Relaxed point defects in MgNa2Nb4O8 (P2/m)

Each is one defect in a periodic cell, named by the atoms that it adds and removes. Nearby atoms may have rearranged, and its site needn't be the most stable one. Unless it was free, the lattice is the bulk crystal's, which may come from another functional.

One Nb vacancy (Mg6Na12Nb23O48, charge +1), loosely relaxed in r2SCAN:
89
Lattice="-10.1348 0 0.0108 -5.0674 8.8322 0.0054 0.1281 0 -11.0545" pbc="T T T"
Mg -5.157 0.002 -10.953
O -0.742 1.472 -9.77
O -5.676 1.64 -9.788
O -10.792 4.375 -9.761
O -5.718 4.459 -9.77
O -10.745 7.198 -9.783
O -5.804 7.358 -9.764
O -8.621 0.004 -9.654
O -3.346 3.003 -9.672
O -8.412 5.832 -9.665
O -3.55 0.001 -9.626
O -8.393 2.836 -9.646
O -13.457 6.001 -9.645
Nb -1.711 0 -8.459
Nb -1.622 2.947 -8.457
Nb -6.585 2.973 -8.451
Nb -6.687 5.885 -8.452
Nb -4.171 1.584 -8.377
Nb -9.165 4.34 -8.369
Nb -4.095 4.501 -8.376
Nb -11.656 5.867 -8.446
Nb -9.239 7.253 -8.372
Nb -9.277 1.392 -8.341
Nb -4.207 7.447 -8.349
O -3.395 0 -7.106
O -0.846 1.464 -7.123
O -5.781 1.631 -7.114
O -8.297 2.861 -7.096
O -3.274 2.993 -7.09
O -10.897 4.384 -7.118
O -5.824 4.451 -7.122
O -8.341 5.842 -7.087
O -13.362 5.973 -7.089
O -10.846 7.211 -7.108
O -5.911 7.365 -7.118
O -8.556 0.004 -7.025
Na -5.067 0.003 -5.576
Na -7.506 1.428 -5.559
Na -12.574 7.412 -5.555
Na 0.012 0.001 -5.473
Na -2.508 1.469 -5.514
Na -10.049 2.92 -5.506
Na -4.984 2.974 -5.487
Na -12.586 4.447 -5.51
Na -7.517 4.39 -5.514
Na -10.052 5.862 -5.483
Na -4.979 5.915 -5.513
Na -7.575 7.366 -5.51
O -6.716 0.003 -3.975
O -1.67 0.002 -3.981
O -6.711 2.942 -3.984
O -1.647 2.944 -3.998
O -9.206 4.411 -3.954
O -4.139 4.422 -3.96
O -11.779 5.895 -3.979
O -6.714 5.891 -3.992
O -9.213 1.472 -3.95
O -4.154 1.467 -3.949
O -14.28 7.363 -3.945
O -9.22 7.366 -3.943
Nb -10.935 1.473 -2.672
Nb -5.864 1.473 -2.671
Nb -10.925 4.412 -2.674
Nb -5.858 4.42 -2.678
Nb -10.931 7.36 -2.667
Nb -5.868 7.361 -2.678
Nb -8.384 0.001 -2.604
Nb -3.326 0.001 -2.587
Nb -8.372 2.941 -2.603
Nb -3.306 2.942 -2.606
Nb -13.439 5.891 -2.6
Nb -8.373 5.891 -2.6
O -6.656 0.001 -1.357
O -1.57 0 -1.356
O -6.627 2.955 -1.358
O -11.695 5.88 -1.355
O -6.621 5.892 -1.352
O -9.318 1.47 -1.256
O -4.254 1.474 -1.258
O -11.69 2.945 -1.346
O -4.236 4.43 -1.253
O -9.321 7.361 -1.254
O -4.25 7.366 -1.262
O -9.306 4.406 -1.247
Mg -0.037 0.002 -0.028
Mg -10.099 2.92 -0.007
Mg -5.03 2.964 -0.038
Mg -10.1 5.873 -0.033
Mg -5.028 5.915 -0.013

One Nb vacancy (Mg6Na12Nb23O48, charge -1, atomic moments summing to 1.7 μB), loosely relaxed in r2SCAN:
89
Lattice="-10.1348 0 0.0108 -5.0674 8.8322 0.0054 0.1281 0 -11.0545" pbc="T T T"
Mg 0.096 0.003 -11.045
Mg -9.989 2.928 -11.03
Mg -4.92 5.909 -11.035
Mg -5.202 0 -10.888
O -10.857 1.478 -9.772
O -5.687 1.613 -9.788
O -10.799 4.389 -9.784
O -5.731 4.446 -9.788
O -10.755 7.22 -9.783
O -5.789 7.36 -9.78
O -8.58 0.001 -9.679
O -8.426 2.894 -9.676
O -3.343 2.986 -9.68
O -8.409 5.851 -9.671
O -3.354 5.945 -9.68
O -3.505 0 -9.641
Nb -1.685 0.003 -8.451
Nb -9.21 1.413 -8.355
Nb -4.18 1.564 -8.362
Nb -6.648 2.931 -8.439
Nb -1.615 2.954 -8.448
Nb -9.184 4.373 -8.364
Nb -4.115 4.465 -8.37
Nb -11.716 5.9 -8.433
Nb -6.678 5.887 -8.442
Nb -9.245 7.274 -8.358
Nb -14.28 7.424 -8.349
O -3.358 -0.001 -7.078
O -0.821 1.471 -7.11
O -5.777 1.603 -7.088
O -8.339 2.909 -7.059
O -3.268 2.98 -7.069
O -10.905 4.393 -7.087
O -5.837 4.441 -7.095
O -13.402 5.929 -7.055
O -8.334 5.855 -7.066
O -10.844 7.229 -7.082
O -5.889 7.368 -7.101
O -8.53 0 -7.016
Na -5.068 0 -5.607
Na -7.504 1.426 -5.599
Na -12.571 7.411 -5.593
Na 0.017 0.003 -5.508
Na -2.497 1.469 -5.538
Na -10.055 2.917 -5.533
Na -4.982 2.975 -5.51
Na -12.585 4.445 -5.528
Na -7.518 4.391 -5.534
Na -10.049 5.86 -5.505
Na -4.988 5.918 -5.539
Na -7.565 7.367 -5.532
O -6.717 0.002 -3.976
O -1.664 0.003 -3.983
O -9.212 1.473 -3.951
O -4.148 1.467 -3.951
O -6.712 2.941 -3.985
O -1.647 2.945 -3.998
O -9.207 4.41 -3.955
O -4.14 4.424 -3.961
O -11.779 5.896 -3.98
O -6.715 5.892 -3.992
O -14.279 7.362 -3.946
O -9.216 7.367 -3.945
Nb -10.933 1.474 -2.674
Nb -5.86 1.472 -2.674
Nb -10.927 4.414 -2.675
Nb -5.859 4.419 -2.681
Nb -10.927 7.36 -2.668
Nb -5.865 7.36 -2.679
Nb -8.386 0 -2.604
Nb -3.323 0 -2.585
Nb -8.373 2.942 -2.604
Nb -3.309 2.944 -2.608
Nb -13.44 5.891 -2.599
Nb -8.377 5.889 -2.602
O -6.651 0.001 -1.36
O -1.562 0.002 -1.359
O -11.691 2.945 -1.353
O -6.624 2.952 -1.363
O -11.692 5.883 -1.357
O -6.623 5.89 -1.359
O -9.32 1.475 -1.262
O -4.251 1.482 -1.271
O -9.309 4.411 -1.256
O -4.242 4.426 -1.262
O -9.318 7.354 -1.265
O -4.253 7.361 -1.267
Mg -5.034 2.96 0.003
Mg -10.102 5.876 0.008

One Nb vacancy (Mg6Na12Nb23O48, charge -3, atomic moments summing to 1.7 μB), loosely relaxed in r2SCAN:
89
Lattice="-10.1348 0 0.0108 -5.0674 8.8322 0.0054 0.1281 0 -11.0545" pbc="T T T"
Mg 0.104 0.002 -11.006
Mg -9.996 2.93 -10.997
Mg -4.903 2.962 -11.017
Mg -9.973 5.876 -11.009
Mg -4.931 5.905 -11.005
Mg -5.279 0.002 -10.812
O -10.854 1.48 -9.795
O -5.704 1.619 -9.814
O -10.806 4.389 -9.81
O -5.741 4.445 -9.808
O -10.775 7.223 -9.807
O -5.779 7.356 -9.803
O -8.537 0.009 -9.699
O -3.459 0 -9.675
O -8.437 2.922 -9.688
O -3.354 2.973 -9.688
O -8.42 5.859 -9.68
O -3.372 5.898 -9.702
Nb -1.666 0.001 -8.447
Nb -9.189 1.414 -8.358
Nb -4.179 1.508 -8.356
Nb -6.684 2.918 -8.424
Nb -1.624 2.957 -8.441
Nb -9.204 4.39 -8.358
Nb -4.133 4.444 -8.364
Nb -11.773 5.922 -8.418
Nb -6.685 5.891 -8.436
Nb -14.228 7.398 -8.356
Nb -9.256 7.324 -8.349
O -3.321 0 -7.051
O -0.819 1.473 -7.086
O -10.916 4.389 -7.053
O -5.85 4.447 -7.067
O -5.881 7.365 -7.078
O -8.496 0.008 -7.011
O -5.773 1.616 -7.031
O -8.362 2.933 -7.034
O -3.276 2.967 -7.046
O -8.341 5.864 -7.045
O -3.302 5.89 -7.031
O -10.841 7.234 -7.029
Na -5.076 0.004 -5.645
Na -7.495 1.427 -5.63
Na -2.496 1.471 -5.554
Na -10.06 2.914 -5.551
Na -7.519 4.394 -5.55
Na -4.996 5.922 -5.555
Na -12.566 7.411 -5.63
Na 0.023 0.002 -5.544
Na -4.976 2.993 -5.527
Na -12.586 4.439 -5.541
Na -10.047 5.85 -5.525
Na -7.563 7.364 -5.55
O -6.712 0.003 -3.976
O -1.658 0.003 -3.983
O -9.208 1.472 -3.953
O -4.143 1.468 -3.951
O -6.71 2.943 -3.985
O -1.643 2.945 -3.996
O -9.205 4.41 -3.956
O -4.137 4.426 -3.959
O -11.778 5.896 -3.979
O -6.713 5.892 -3.991
O -14.275 7.364 -3.947
O -9.21 7.368 -3.946
Nb -10.928 1.474 -2.676
Nb -5.854 1.474 -2.677
Nb -10.923 4.415 -2.677
Nb -5.856 4.417 -2.683
Nb -10.921 7.359 -2.672
Nb -5.86 7.359 -2.681
Nb -8.379 0.001 -2.606
Nb -3.32 0 -2.586
Nb -8.371 2.942 -2.606
Nb -3.306 2.944 -2.612
Nb -13.438 5.892 -2.6
Nb -8.376 5.887 -2.607
O -6.641 0.002 -1.365
O -1.552 0.002 -1.364
O -11.687 2.946 -1.36
O -6.621 2.952 -1.37
O -11.688 5.884 -1.365
O -6.621 5.889 -1.367
O -9.316 1.478 -1.27
O -4.242 1.495 -1.29
O -9.307 4.412 -1.267
O -4.24 4.425 -1.273
O -9.309 7.341 -1.284
O -4.248 7.36 -1.276

One Nb vacancy (Mg6Na12Nb23O48, charge -5), loosely relaxed in r2SCAN:
89
Lattice="-10.1348 0 0.0108 -5.0674 8.8322 0.0054 0.1281 0 -11.0545" pbc="T T T"
Mg 0.109 0.002 -11.004
Mg -9.989 2.933 -10.996
Mg -4.91 2.956 -11.006
Mg -9.979 5.879 -11.002
Mg -4.927 5.901 -11
Mg -5.245 0.001 -10.808
O -10.84 1.485 -9.799
O -5.719 1.603 -9.815
O -10.801 4.389 -9.819
O -5.741 4.443 -9.817
O -10.788 7.23 -9.816
O -5.775 7.354 -9.802
O -8.532 0 -9.709
O -3.408 0.002 -9.699
O -8.437 2.94 -9.692
O -3.352 2.969 -9.696
O -8.417 5.865 -9.695
O -3.371 5.896 -9.696
Nb -1.653 0.006 -8.442
Nb -9.161 1.434 -8.358
Nb -4.18 1.471 -8.353
Nb -6.692 2.904 -8.419
Nb -1.625 2.956 -8.438
Nb -9.201 4.406 -8.358
Nb -4.138 4.432 -8.362
Nb -11.758 5.928 -8.415
Nb -6.692 5.883 -8.431
Nb -14.228 7.402 -8.352
Nb -9.246 7.364 -8.35
O -0.808 1.482 -7.074
O -5.877 7.36 -7.068
O -8.498 0.002 -6.989
O -3.292 0.002 -7.032
O -5.793 1.603 -7.029
O -8.371 2.953 -7.022
O -3.273 2.967 -7.034
O -10.912 4.39 -7.043
O -5.848 4.446 -7.049
O -8.339 5.871 -7.025
O -3.303 5.887 -7.029
O -10.862 7.236 -7.023
Na -5.082 0 -5.667
Na -7.502 1.43 -5.639
Na -2.492 1.477 -5.554
Na -10.059 2.918 -5.55
Na -7.517 4.397 -5.551
Na -4.993 5.917 -5.556
Na -12.568 7.411 -5.632
Na 0.018 0.001 -5.543
Na -4.977 2.981 -5.537
Na -12.584 4.439 -5.545
Na -10.049 5.855 -5.531
Na -7.561 7.361 -5.546
O -6.713 0.009 -3.997
O -1.663 0.005 -3.996
O -9.208 1.479 -3.97
O -4.145 1.469 -3.962
O -11.771 2.948 -3.998
O -6.707 2.951 -4
O -9.204 4.416 -3.97
O -4.136 4.416 -3.98
O -11.776 5.89 -3.997
O -6.713 5.888 -4.004
O -14.282 7.355 -3.964
O -9.221 7.369 -3.959
Nb -10.927 1.469 -2.674
Nb -5.867 1.473 -2.679
Nb -10.921 4.413 -2.677
Nb -5.853 4.413 -2.684
Nb -10.946 7.36 -2.673
Nb -5.873 7.357 -2.678
Nb -8.394 -0.001 -2.612
Nb -3.333 -0.001 -2.589
Nb -8.373 2.947 -2.609
Nb -3.307 2.936 -2.614
Nb -13.447 5.878 -2.605
Nb -8.381 5.892 -2.608
O -6.647 0.007 -1.357
O -1.556 0.003 -1.353
O -11.682 2.945 -1.352
O -6.62 2.956 -1.363
O -11.691 5.874 -1.359
O -6.62 5.885 -1.356
O -9.318 1.492 -1.251
O -4.251 1.492 -1.279
O -9.303 4.418 -1.255
O -4.241 4.413 -1.255
O -9.322 7.347 -1.275
O -4.259 7.35 -1.258

One Nb vacancy (Mg6Na12Nb23O48, charge -2, atomic moments summing to 0.8 μB), loosely relaxed in r2SCAN:
89
Lattice="-10.1348 0 0.0108 -5.0674 8.8322 0.0054 0.1281 0 -11.0545" pbc="T T T"
Mg 0.097 0 -11.027
Mg -9.991 2.93 -11.013
Mg -4.9 2.958 -11.034
Mg -9.971 5.877 -11.027
Mg -4.924 5.905 -11.019
Mg -5.263 0.002 -10.834
O -10.851 1.477 -9.782
O -5.703 1.62 -9.806
O -10.803 4.387 -9.795
O -5.738 4.444 -9.795
O -10.774 7.22 -9.796
O -5.782 7.354 -9.791
O -8.56 0.005 -9.687
O -3.457 0.002 -9.676
O -8.428 2.908 -9.679
O -3.353 2.973 -9.684
O -8.422 5.86 -9.677
O -3.362 5.926 -9.682
Nb -1.674 -0.001 -8.451
Nb -9.2 1.414 -8.355
Nb -4.182 1.504 -8.359
Nb -6.656 2.923 -8.43
Nb -1.626 2.949 -8.445
Nb -9.193 4.385 -8.362
Nb -4.128 4.445 -8.367
Nb -11.724 5.91 -8.426
Nb -6.693 5.887 -8.44
Nb -9.25 7.332 -8.354
Nb -14.267 7.422 -8.351
O -3.323 0.001 -7.056
O -0.816 1.471 -7.099
O -5.785 1.618 -7.051
O -3.276 2.968 -7.058
O -10.911 4.389 -7.075
O -5.845 4.444 -7.084
O -8.344 5.864 -7.054
O -10.856 7.229 -7.056
O -5.885 7.362 -7.09
O -8.516 0.005 -7.012
O -8.347 2.922 -7.048
O -13.416 5.914 -7.045
Na -5.076 0.003 -5.636
Na -7.501 1.428 -5.609
Na -12.569 7.412 -5.607
Na 0.016 0.001 -5.525
Na -2.494 1.471 -5.545
Na -10.057 2.917 -5.544
Na -4.979 2.983 -5.519
Na -12.585 4.441 -5.538
Na -7.518 4.394 -5.544
Na -10.05 5.855 -5.518
Na -4.99 5.918 -5.549
Na -7.562 7.364 -5.539
O -6.713 0.003 -3.975
O -1.661 0.003 -3.981
O -9.21 1.472 -3.951
O -4.145 1.467 -3.952
O -6.711 2.944 -3.984
O -1.644 2.946 -3.998
O -9.205 4.41 -3.956
O -4.137 4.425 -3.961
O -11.779 5.895 -3.979
O -6.711 5.892 -3.991
O -14.277 7.363 -3.946
O -9.213 7.368 -3.946
Nb -10.93 1.473 -2.674
Nb -5.855 1.475 -2.676
Nb -10.924 4.415 -2.676
Nb -5.856 4.418 -2.681
Nb -10.923 7.359 -2.671
Nb -5.862 7.36 -2.679
Nb -8.382 0.001 -2.604
Nb -3.322 0.001 -2.585
Nb -8.372 2.943 -2.604
Nb -3.306 2.944 -2.611
Nb -13.44 5.89 -2.599
Nb -8.374 5.889 -2.605
O -6.644 0.002 -1.362
O -1.558 0.002 -1.362
O -11.688 2.946 -1.356
O -6.622 2.953 -1.367
O -11.69 5.884 -1.362
O -6.62 5.89 -1.362
O -9.318 1.476 -1.265
O -4.244 1.493 -1.285
O -9.307 4.412 -1.262
O -4.24 4.425 -1.266
O -9.312 7.345 -1.278
O -4.249 7.361 -1.271

One Nb vacancy (Mg6Na12Nb23O48, charge -4, atomic moments summing to 0.9 μB), loosely relaxed in r2SCAN:
89
Lattice="-10.1348 0 0.0108 -5.0674 8.8322 0.0054 0.1281 0 -11.0545" pbc="T T T"
Mg 0.106 0.002 -11
Mg -9.994 2.932 -10.994
Mg -4.908 2.957 -11.004
Mg -9.976 5.878 -11
Mg -4.927 5.903 -10.997
Mg -5.264 -0.001 -10.796
O -10.844 1.485 -9.799
O -5.721 1.607 -9.81
O -10.806 4.39 -9.817
O -5.742 4.444 -9.815
O -10.788 7.223 -9.808
O -5.778 7.353 -9.805
O -3.418 0 -9.696
O -8.439 2.94 -9.697
O -3.351 2.969 -9.697
O -8.416 5.865 -9.694
O -3.368 5.902 -9.696
O -13.603 8.831 -9.697
Nb -1.656 0.004 -8.444
Nb -9.165 1.439 -8.359
Nb -4.181 1.479 -8.353
Nb -6.694 2.905 -8.42
Nb -1.626 2.954 -8.439
Nb -9.202 4.404 -8.359
Nb -4.136 4.433 -8.363
Nb -11.752 5.92 -8.416
Nb -6.693 5.885 -8.433
Nb -14.239 7.405 -8.353
Nb -9.242 7.357 -8.35
O -0.809 1.481 -7.077
O -5.849 4.446 -7.056
O -5.879 7.36 -7.07
O -3.297 0.001 -7.035
O -5.795 1.6 -7.039
O -8.372 2.952 -7.022
O -3.274 2.966 -7.037
O -10.914 4.389 -7.047
O -8.34 5.87 -7.029
O -3.298 5.892 -7.033
O -10.863 7.233 -7.035
O -13.569 8.831 -6.993
Na -10.148 8.831 -5.658
Na -7.505 1.427 -5.639
Na -2.493 1.474 -5.556
Na -10.062 2.918 -5.55
Na -7.517 4.397 -5.55
Na -4.992 5.918 -5.559
Na -12.569 7.41 -5.632
Na 0.017 0.002 -5.546
Na -4.981 2.98 -5.539
Na -12.586 4.439 -5.545
Na -10.049 5.855 -5.533
Na -7.561 7.362 -5.548
O -6.713 0.004 -3.984
O -1.66 0.004 -3.986
O -9.209 1.473 -3.957
O -4.144 1.467 -3.954
O -11.777 2.946 -3.988
O -6.709 2.945 -3.989
O -9.205 4.413 -3.959
O -4.138 4.422 -3.967
O -11.778 5.894 -3.985
O -6.711 5.892 -3.994
O -14.278 7.36 -3.952
O -9.213 7.368 -3.95
Nb -10.929 1.472 -2.675
Nb -5.858 1.472 -2.678
Nb -10.924 4.414 -2.678
Nb -5.856 4.417 -2.683
Nb -10.927 7.359 -2.673
Nb -5.863 7.36 -2.68
Nb -3.324 0 -2.586
Nb -8.372 2.943 -2.607
Nb -3.308 2.943 -2.612
Nb -13.442 5.887 -2.602
Nb -8.376 5.89 -2.607
Nb -13.45 8.831 -2.601
O -6.64 0.002 -1.361
O -1.553 0.002 -1.362
O -11.686 2.947 -1.36
O -6.62 2.953 -1.37
O -11.689 5.881 -1.365
O -6.619 5.889 -1.365
O -9.319 1.482 -1.265
O -4.246 1.495 -1.288
O -9.307 4.415 -1.267
O -4.242 4.421 -1.269
O -9.313 7.343 -1.283
O -4.252 7.355 -1.271

One interstitial Nb atom (Mg6Na12Nb25O48, charge +1), loosely relaxed in r2SCAN:
91
Lattice="-10.1348 0 0.0108 -5.0674 8.8322 0.0054 0.1281 0 -11.0545" pbc="T T T"
Mg -10.388 5.787 -11.014
O -5.73 7.355 -9.861
O -10.794 1.46 -9.787
O -5.774 1.469 -9.773
O -5.719 4.415 -9.786
O -8.442 5.934 -9.783
O -8.458 8.772 -9.791
O -8.439 2.941 -9.687
O -3.368 2.94 -9.687
O -10.865 4.38 -9.742
O -10.91 7.348 -9.691
O -3.318 5.885 -9.644
O -13.463 8.825 -9.641
Nb -1.607 0.002 -8.462
Nb -6.671 5.875 -8.454
Nb -6.693 0.001 -8.388
Nb -9.2 1.48 -8.358
Nb -4.139 1.462 -8.394
Nb -6.687 2.946 -8.448
Nb -1.624 2.927 -8.442
Nb -9.202 4.414 -8.383
Nb -4.132 4.4 -8.354
Nb -11.765 5.878 -8.36
Nb -9.225 7.35 -8.364
Nb -4.132 7.358 -8.353
O -5.838 1.477 -7.096
O -0.792 1.458 -7.114
O -3.288 2.912 -7.076
O -8.345 2.96 -7.079
O -10.905 4.397 -7.083
O -5.86 4.412 -7.104
O -8.339 5.886 -7.094
O -5.864 7.356 -7.114
O -8.343 8.816 -7.095
O -8.363 0.005 -7.043
O -3.308 5.879 -7.037
O -10.902 7.358 -7.048
Na -10.064 0.007 -5.527
Na -4.972 0.004 -5.488
Na -7.524 1.498 -5.512
Na -2.478 1.455 -5.516
Na -10.078 2.921 -5.535
Na -5.012 2.954 -5.522
Na -7.559 4.435 -5.485
Na -2.467 4.401 -5.523
Na -10.025 5.877 -5.463
Na -5.032 5.89 -5.513
Na -12.584 7.37 -5.509
Na -7.532 7.356 -5.493
O -6.69 0.023 -4.004
O -1.592 0.006 -4.002
O -9.206 1.488 -3.974
O -4.176 1.518 -3.965
O -1.653 2.931 -4.01
O -6.712 2.977 -3.976
O -9.26 4.321 -3.999
O -4.176 4.422 -3.981
O -11.773 5.894 -4.022
O -14.264 7.373 -4.009
O -6.746 5.912 -3.915
O -9.162 7.394 -3.857
Nb -8.361 0.022 -2.657
Nb -10.899 1.504 -2.685
Nb -5.862 1.486 -2.68
Nb -10.933 4.418 -2.714
Nb -5.874 4.424 -2.665
Nb -13.45 5.892 -2.672
Nb -10.953 7.362 -2.668
Nb -5.789 7.381 -2.704
Nb -3.224 0.058 -2.59
Nb -8.379 2.976 -2.616
Nb -3.312 2.957 -2.629
Nb -8.405 5.97 -2.429
O -6.707 0.032 -1.381
O -11.694 2.958 -1.371
O -6.631 2.958 -1.352
O -11.823 5.851 -1.411
O -1.447 0.01 -1.268
O -9.281 1.497 -1.274
O -4.246 1.498 -1.257
O -4.215 4.411 -1.29
O -14.302 7.381 -1.277
O -9.364 4.42 -1.245
O -6.447 5.93 -1.206
O -9.712 7.197 -0.944
Nb -7.703 7.363 -0.305
Mg -9.901 0.043 -0.01
Mg -5.305 0.012 -0.008
Mg -10.124 2.935 -0.018
Mg -5.052 2.943 -0.02
Mg -4.81 5.856 -0.011

One interstitial Nb atom (Mg6Na12Nb25O48, charge +3, atomic moments summing to 1.8 μB), loosely relaxed in r2SCAN:
91
Lattice="-10.1348 0 0.0108 -5.0674 8.8322 0.0054 0.1281 0 -11.0545" pbc="T T T"
Mg -9.743 0.03 -11.034
Mg -5.173 0.034 -11.045
Mg -9.996 2.927 -11.037
Mg -4.929 2.931 -11.042
Mg -10.244 5.824 -11.039
Mg -4.68 5.828 -11.038
Nb -7.46 7.347 -11.029
O -5.617 7.343 -9.854
O -10.771 1.444 -9.776
O -5.756 1.471 -9.761
O -10.825 4.389 -9.756
O -5.704 4.415 -9.78
O -8.452 5.887 -9.798
O -8.453 8.803 -9.796
O -8.414 2.927 -9.674
O -3.347 2.933 -9.681
O -10.843 7.345 -9.75
O -3.294 5.875 -9.638
O -13.428 8.817 -9.628
Nb -1.569 0.005 -8.441
Nb -4.114 1.467 -8.38
Nb -6.663 2.935 -8.433
Nb -1.597 2.925 -8.44
Nb -9.182 4.396 -8.374
Nb -11.732 5.869 -8.384
Nb -6.638 5.857 -8.437
Nb -9.205 7.345 -8.357
Nb -11.732 8.826 -8.384
Nb -9.173 1.47 -8.343
Nb -4.106 4.391 -8.348
Nb -14.223 7.347 -8.323
O -5.814 1.466 -7.089
O -0.762 1.462 -7.099
O -3.262 2.908 -7.07
O -8.328 2.951 -7.065
O -10.883 4.393 -7.084
O -5.83 4.397 -7.093
O -8.317 5.879 -7.093
O -10.886 7.346 -7.064
O -5.839 7.345 -7.107
O -8.317 8.81 -7.094
O -13.402 5.867 -7.028
O -13.401 8.823 -7.028
Na -2.46 1.444 -5.518
Na -7.524 1.477 -5.51
Na -10.06 2.928 -5.507
Na -4.992 2.928 -5.511
Na -7.525 4.414 -5.511
Na -2.462 4.382 -5.516
Na -10.047 5.869 -5.512
Na -5.005 5.867 -5.511
Na -12.593 7.345 -5.504
Na -7.526 7.345 -5.512
Na -10.046 8.822 -5.511
Na -5.005 8.821 -5.511
O -1.658 2.908 -3.965
O -6.724 2.951 -3.958
O -11.787 5.867 -3.983
O -4.167 7.344 -3.958
O -11.785 8.824 -3.983
O -9.236 1.464 -3.933
O -4.156 1.462 -3.937
O -9.223 4.396 -3.932
O -4.171 4.393 -3.937
O -6.734 5.88 -3.933
O -9.217 7.345 -3.922
O -6.734 8.813 -3.934
Nb -5.88 1.467 -2.681
Nb -10.948 4.387 -2.676
Nb -10.964 7.343 -2.689
Nb -5.849 7.345 -2.668
Nb -3.347 0.002 -2.598
Nb -10.938 1.462 -2.644
Nb -8.389 2.932 -2.59
Nb -3.321 2.924 -2.595
Nb -5.873 4.393 -2.648
Nb -13.455 5.866 -2.628
Nb -8.416 5.852 -2.594
Nb -13.455 8.821 -2.628
O -11.757 5.873 -1.384
O -11.756 8.815 -1.384
O -4.281 1.444 -1.251
O -9.296 1.469 -1.262
O -11.706 2.931 -1.344
O -6.639 2.927 -1.348
O -4.231 4.39 -1.267
O -4.212 7.346 -1.274
O -9.35 4.414 -1.246
O -6.614 5.894 -1.232
O -9.418 7.343 -1.177
O -6.611 8.8 -1.23

One interstitial Nb atom (Mg6Na12Nb25O48, charge +5), loosely relaxed in r2SCAN:
91
Lattice="-10.1348 0 0.0108 -5.0674 8.8322 0.0054 0.1281 0 -11.0545" pbc="T T T"
O -5.692 7.361 -9.885
O -10.773 1.458 -9.785
O -5.765 1.487 -9.768
O -10.836 4.403 -9.762
O -5.709 4.431 -9.787
O -8.416 5.906 -9.841
O -10.842 7.361 -9.772
O -8.415 8.812 -9.839
O -8.419 2.943 -9.683
O -3.353 2.947 -9.689
O -3.306 5.894 -9.644
O -13.441 8.83 -9.634
Nb -1.585 0.02 -8.455
Nb -1.6 2.942 -8.454
Nb -6.674 0.004 -8.404
Nb -9.178 1.497 -8.355
Nb -4.123 1.481 -8.4
Nb -6.669 2.948 -8.448
Nb -9.192 4.41 -8.394
Nb -4.113 4.396 -8.36
Nb -11.741 5.886 -8.399
Nb -6.655 5.872 -8.446
Nb -9.207 7.36 -8.384
Nb -14.231 7.363 -8.344
O -8.349 0.002 -7.059
O -5.819 1.477 -7.116
O -0.769 1.476 -7.122
O -3.269 2.917 -7.094
O -8.333 2.971 -7.088
O -10.89 4.412 -7.111
O -5.837 4.411 -7.115
O -13.419 5.888 -7.054
O -8.326 5.894 -7.116
O -10.887 7.361 -7.092
O -5.847 7.362 -7.13
O -8.324 8.823 -7.119
Na -4.985 0.004 -5.532
Na 0.05 0.004 -5.522
Na -7.534 1.491 -5.521
Na -2.469 1.458 -5.528
Na -10.07 2.945 -5.518
Na -5.002 2.945 -5.524
Na -7.536 4.431 -5.52
Na -2.471 4.398 -5.527
Na -10.054 5.886 -5.526
Na -5.019 5.885 -5.516
Na -12.604 7.361 -5.515
Na -7.536 7.361 -5.521
O -6.721 0.001 -3.983
O -1.671 2.917 -3.959
O -6.736 2.972 -3.953
O -11.791 5.887 -3.977
O -9.25 1.478 -3.925
O -4.167 1.479 -3.932
O -9.236 4.413 -3.925
O -4.186 4.411 -3.931
O -6.748 5.898 -3.923
O -9.225 7.36 -3.912
O -4.185 7.361 -3.949
O -6.747 8.826 -3.926
Nb -5.892 1.492 -2.687
Nb -10.962 4.392 -2.682
Nb -10.976 7.359 -2.687
Nb -5.866 7.361 -2.655
Nb -8.398 0.003 -2.638
Nb -3.351 0.017 -2.6
Nb -10.948 1.478 -2.642
Nb -8.404 2.948 -2.593
Nb -3.335 2.941 -2.599
Nb -5.881 4.408 -2.647
Nb -13.466 5.884 -2.632
Nb -8.419 5.869 -2.592
O -11.72 2.946 -1.353
O -6.652 2.942 -1.358
O -11.766 5.891 -1.398
O -11.766 8.827 -1.398
O -9.303 1.486 -1.274
O -4.296 1.459 -1.259
O -9.366 4.431 -1.252
O -4.24 4.402 -1.279
O -4.229 7.36 -1.27
O -6.658 5.908 -1.202
O -9.379 7.36 -1.157
O -6.656 8.814 -1.2
Mg -9.858 0.065 0.01
Mg -5.34 0.065 0.002
Mg -10.133 2.945 0.009
Mg -5.067 2.944 0.004
Mg -10.411 5.825 0.009
Mg -4.791 5.824 0.005
Nb -7.6 7.361 0.007
